Relaxed structures from a DFT study of La on Hf's site in HfZrO4 (Pc); polar orthorhombic phase, Hf and Zr in alternate (001) planes

They can include metastable forms, forms that only their symmetry keeps from distorting, and reference structures, such as a clean host or a free molecule. Many lattices were held, and may come from another functional. Learned potentials proposed many of the starting structures, and made any amorphous part.

A supercell with the defect (23 Hf, 1 La, 96 O and 24 Zr atoms, charge +2, net moment 3 μB), relaxed in HSE06:
144
Lattice="-5.2731 -10.1022 5.0861 -5.25 5.0511 -10.1482 5.2808 -5.0511 -10.1641" pbc="T T T"
Zr -0.146 -1.225 -17.742
O -1.364 -4.851 -16.513
O -1.384 0.189 -16.456
O -0.708 -2.2 -15.938
Hf -2.472 -6.053 -15.232
Hf 0.208 -3.873 -15.233
Hf -2.435 -1.165 -15.212
O -3.834 -5.16 -13.952
O -1.178 -4.893 -13.969
O -3.814 -0.167 -13.966
O -1.186 0.183 -13.947
O -2.05 -7.254 -13.439
O 0.718 -2.874 -13.432
O -4.553 -2.844 -13.411
O -1.913 -2.173 -13.416
O -4.244 -7.705 -13.259
Zr 2.476 -3.875 -12.725
Zr -0.141 -1.177 -12.688
Zr -2.771 1.187 -12.674
Zr -2.739 -9.034 -12.593
Zr -0.121 -6.197 -12.645
Zr -5.45 -6.118 -12.627
Zr -2.775 -3.821 -12.639
O 3.769 -4.957 -11.488
O -4.036 -10.299 -11.375
O -1.376 -9.961 -11.366
O -4.039 -5.213 -11.377
O 1.194 -5.207 -11.415
O -1.416 -4.873 -11.411
O -4.025 -0.178 -11.409
O -1.388 0.187 -11.403
O -0.733 -7.251 -10.899
O -5.971 -7.243 -10.883
O 1.992 -2.866 -10.874
O -3.342 -2.843 -10.852
O -5.97 -2.185 -10.886
O -0.7 -2.198 -10.88
O -3.321 2.173 -10.837
O -3.306 -7.965 -10.748
Hf 0.194 -8.904 -10.174
Hf -5.066 1.194 -10.154
Hf -2.456 -11.308 -10.113
Hf -5.085 -8.924 -10.129
Hf -2.457 -6.232 -10.131
Hf 2.808 -6.245 -10.146
Hf 0.187 -3.861 -10.136
Hf -5.074 -3.844 -10.116
Hf -2.429 -1.163 -10.145
O -3.835 -10.3 -8.859
O -1.21 -9.881 -8.891
O -3.825 -5.226 -8.868
O 1.414 -5.239 -8.896
O -6.446 -4.882 -8.879
O -1.189 -4.86 -8.891
O -3.832 -0.197 -8.888
O -6.458 0.183 -8.91
O -1.199 0.178 -8.885
O 3.988 -4.965 -8.811
O 0.709 -7.921 -8.372
O 3.349 -7.278 -8.371
O 0.779 -2.826 -8.388
O -7.142 -2.188 -8.399
O -1.909 -2.189 -8.353
O -1.89 -12.283 -8.343
O -4.562 -7.941 -8.308
O -7.179 -7.229 -8.341
O -1.929 -7.208 -8.321
O -4.55 -2.866 -8.33
O -4.56 2.151 -8.326
Zr -0.1 -11.226 -7.753
Zr -7.979 -3.906 -7.657
Zr -5.403 -1.146 -7.68
Zr -2.819 -8.891 -7.627
Zr 2.479 -8.903 -7.626
Zr -5.407 -6.236 -7.595
Zr -0.151 -6.229 -7.617
Zr -2.775 -3.867 -7.6
Zr 2.487 -3.902 -7.615
Zr -0.161 -1.182 -7.596
Zr -2.783 1.178 -7.609
O 1.243 -10.247 -6.361
O -9.172 -5.304 -6.388
O -4.044 -10.288 -6.305
O -1.384 -9.924 -6.293
O -4 -5.275 -6.321
O 1.232 -5.233 -6.342
O -6.602 -4.856 -6.319
O -1.397 -4.866 -6.335
O -4.065 -0.216 -6.324
O -1.415 0.178 -6.33
O -8.301 -2.75 -5.892
O -0.722 -11.845 -5.836
O -3.333 -7.939 -5.781
O 1.917 -7.9 -5.795
O -0.723 -7.257 -5.804
O -5.981 -7.236 -5.777
O -3.426 -2.852 -5.786
O 1.908 -2.846 -5.828
O -6.073 -2.226 -5.756
O -0.747 -2.215 -5.812
O -3.349 2.174 -5.781
La 0.12 -13.867 -5.077
Hf -5.1 -8.913 -5.06
Hf -7.718 -6.224 -5.06
Hf -2.438 -6.235 -5.074
Hf 0.185 -3.875 -5.075
Hf -2.456 -1.189 -5.069
Hf -2.565 -11.246 -5.007
Hf 0.191 -8.891 -5.048
Hf -5.058 -3.972 -5.041
O -3.858 -10.263 -3.764
O -1.25 -9.872 -3.778
O -3.838 -5.225 -3.812
O -6.467 -4.891 -3.77
O -1.201 -4.867 -3.829
O -3.836 -0.19 -3.808
O -1.199 0.169 -3.821
O -9.076 -5.264 -3.722
O -1.766 -12.375 -3.361
O -4.566 -7.916 -3.263
O -1.944 -7.198 -3.254
O -4.652 -2.858 -3.272
O 0.707 -2.866 -3.276
O -1.943 -2.197 -3.292
O -7.193 -7.245 -3.233
Zr -2.805 -8.874 -2.504
Zr -5.419 -6.265 -2.49
Zr -0.155 -6.204 -2.54
Zr -2.792 -3.863 -2.538
Zr -0.148 -1.187 -2.528
O -4.042 -5.223 -1.262
O -1.41 -4.842 -1.277
O -4.06 -10.279 -1.249
O -1.431 -9.908 -1.229
O -3.378 -2.839 -0.75
O -3.373 -7.896 -0.694
O -5.981 -7.248 -0.663
O -0.71 -2.182 -0.709
Hf -2.47 -11.299 0.016
Hf -5.098 -8.95 0.023
Hf -2.434 -6.22 -0.023
O -3.839 -10.275 1.238
O -3.834 -5.227 1.238
O -4.566 -7.948 1.901

A supercell with the defect (23 Hf, 1 La, 96 O and 24 Zr atoms, charge +2, net moment 1 μB), relaxed in HSE06:
144
Lattice="-5.2731 -10.1022 5.0861 -5.25 5.0511 -10.1482 5.2808 -5.0511 -10.1641" pbc="T T T"
O -1.812 -2.2 -18.066
Zr -0.041 -1.134 -17.79
O -1.364 -4.871 -16.457
O -1.37 0.179 -16.465
O -0.686 -2.232 -15.975
Hf -2.44 -6.238 -15.198
Hf 0.253 -3.997 -15.2
Hf -2.494 -1.154 -15.242
O -1.172 -4.883 -13.953
O -3.824 -0.195 -13.971
O -1.197 0.173 -13.975
O -3.81 -5.232 -13.95
O 0.724 -2.851 -13.495
O -4.532 -7.91 -13.411
O -1.907 -7.234 -13.417
O -4.563 -2.888 -13.391
O -1.919 -2.175 -13.449
Zr -2.753 1.158 -12.759
Zr -2.777 -8.888 -12.658
Zr -5.403 -6.231 -12.676
Zr -0.152 -6.246 -12.692
Zr -2.771 -3.861 -12.678
Zr 2.511 -3.875 -12.666
Zr -0.143 -1.194 -12.701
O 1.153 -5.154 -11.47
O 3.993 -4.81 -11.489
O -4.03 -10.287 -11.379
O -1.415 -9.927 -11.384
O -4.039 -5.233 -11.399
O -1.428 -4.883 -11.408
O -3.994 -0.189 -11.42
O -1.418 0.216 -11.414
O -3.332 -7.906 -10.861
O -5.973 -7.237 -10.866
O -0.652 -7.246 -10.866
O -3.347 -2.859 -10.86
O 1.927 -2.852 -10.886
O -0.723 -2.186 -10.902
O -3.391 2.243 -10.874
O -5.972 -2.181 -10.834
Hf -2.429 -1.188 -10.156
Hf -2.467 -11.302 -10.124
Hf 0.07 -8.968 -10.081
Hf -5.081 -8.908 -10.134
La 2.75 -6.35 -10.108
Hf -2.449 -6.213 -10.142
Hf -5.074 -3.881 -10.143
Hf 0.171 -3.844 -10.137
Hf -5.066 1.033 -10.107
O -3.837 -10.28 -8.877
O -3.827 -5.241 -8.886
O -6.459 -4.87 -8.877
O -1.225 -4.86 -8.893
O 4.13 -4.845 -8.854
O -3.833 -0.212 -8.881
O -6.494 0.197 -8.863
O -1.209 0.192 -8.9
O -1.227 -9.951 -8.839
O 1.345 -5.117 -8.808
O 0.827 -7.839 -8.446
O -1.877 -7.267 -8.373
O -7.177 -7.234 -8.352
O 0.721 -2.795 -8.367
O -4.529 2.167 -8.362
O -1.918 -12.306 -8.349
O -4.554 -7.918 -8.339
O -4.562 -2.89 -8.311
O -7.189 -2.158 -8.322
O -1.92 -2.174 -8.35
Zr -0.16 -11.327 -7.578
Zr -2.799 -8.925 -7.589
Zr -5.41 -6.23 -7.609
Zr -0.16 -6.205 -7.62
Zr -8.035 -3.861 -7.605
Zr -2.776 -3.865 -7.611
Zr 2.499 -3.836 -7.59
Zr -5.418 -1.216 -7.581
Zr -0.146 -1.156 -7.617
Zr -2.79 1.186 -7.615
Zr 2.44 -8.986 -7.538
O -4.061 -10.286 -6.326
O 1.22 -10.285 -6.312
O -1.423 -9.924 -6.312
O -9.225 -5.236 -6.326
O -4.026 -5.244 -6.336
O 1.232 -5.244 -6.312
O -1.392 -4.873 -6.349
O -6.626 -4.824 -6.324
O -3.998 -0.227 -6.332
O -1.403 0.203 -6.341
O -0.712 -12.279 -5.76
O -3.381 -7.901 -5.803
O -6.049 -7.25 -5.791
O -0.715 -7.266 -5.821
O -3.312 -2.886 -5.753
O 1.926 -2.857 -5.801
O -8.608 -2.847 -5.79
O -5.963 -2.18 -5.764
O -0.707 -2.184 -5.789
O -3.386 2.196 -5.813
O 1.913 -7.936 -5.738
Hf 0.188 -13.971 -5.087
Hf -2.464 -11.275 -5.051
Hf -5.098 -8.928 -5.071
Hf -2.44 -6.251 -5.102
Hf -7.667 -6.119 -5.053
Hf -5.054 -3.866 -5.072
Hf 0.194 -3.862 -5.088
Hf -2.414 -1.178 -5.074
Hf 0.159 -8.933 -5.039
O -1.189 0.161 -3.851
O -3.838 -10.251 -3.812
O -1.207 -9.919 -3.792
O -3.841 -5.275 -3.828
O -9.07 -5.205 -3.793
O -6.456 -4.855 -3.796
O -1.187 -4.883 -3.844
O -3.813 -0.195 -3.814
O -1.93 -12.266 -3.256
O -4.578 -7.919 -3.264
O -7.193 -7.214 -3.271
O -1.926 -7.227 -3.283
O -4.523 -2.877 -3.267
O 0.742 -2.872 -3.31
O -1.905 -2.169 -3.195
Zr -2.738 -3.93 -2.676
Zr -0.083 -1.143 -2.582
Zr -2.79 -8.909 -2.529
Zr -5.46 -6.266 -2.537
Zr -0.156 -6.255 -2.523
O -4.039 -10.268 -1.25
O -1.389 -4.896 -1.281
O -1.415 -9.897 -1.244
O -4.027 -5.218 -1.22
O -3.365 -3.3 -0.753
O -0.403 -2.27 -0.767
O -3.375 -7.862 -0.729
O -6.001 -7.233 -0.714
Hf -2.446 -11.269 0
Hf -5.093 -8.917 0.002
Hf -2.456 -6.222 0.03
O -3.828 -10.274 1.26
O -3.897 -5.265 1.302
O -4.571 -7.945 1.821
